Relaxed crystal structures

Li2SnSe3 (Imm2), relaxed in r2SCAN+rVV10:
{"group": "Imm2", "cell": {"a": 12.433, "b": 4.095, "c": 5.921}, "sites": [["Sn", "2a", 0, 0, 0], ["Li", "4c", 0.3294, 0, 0.0361], ["Se", "2b", 0, 0.5, 0.2782], ["Se", "4c", 0.3312, 0.5, 0.2765]]}
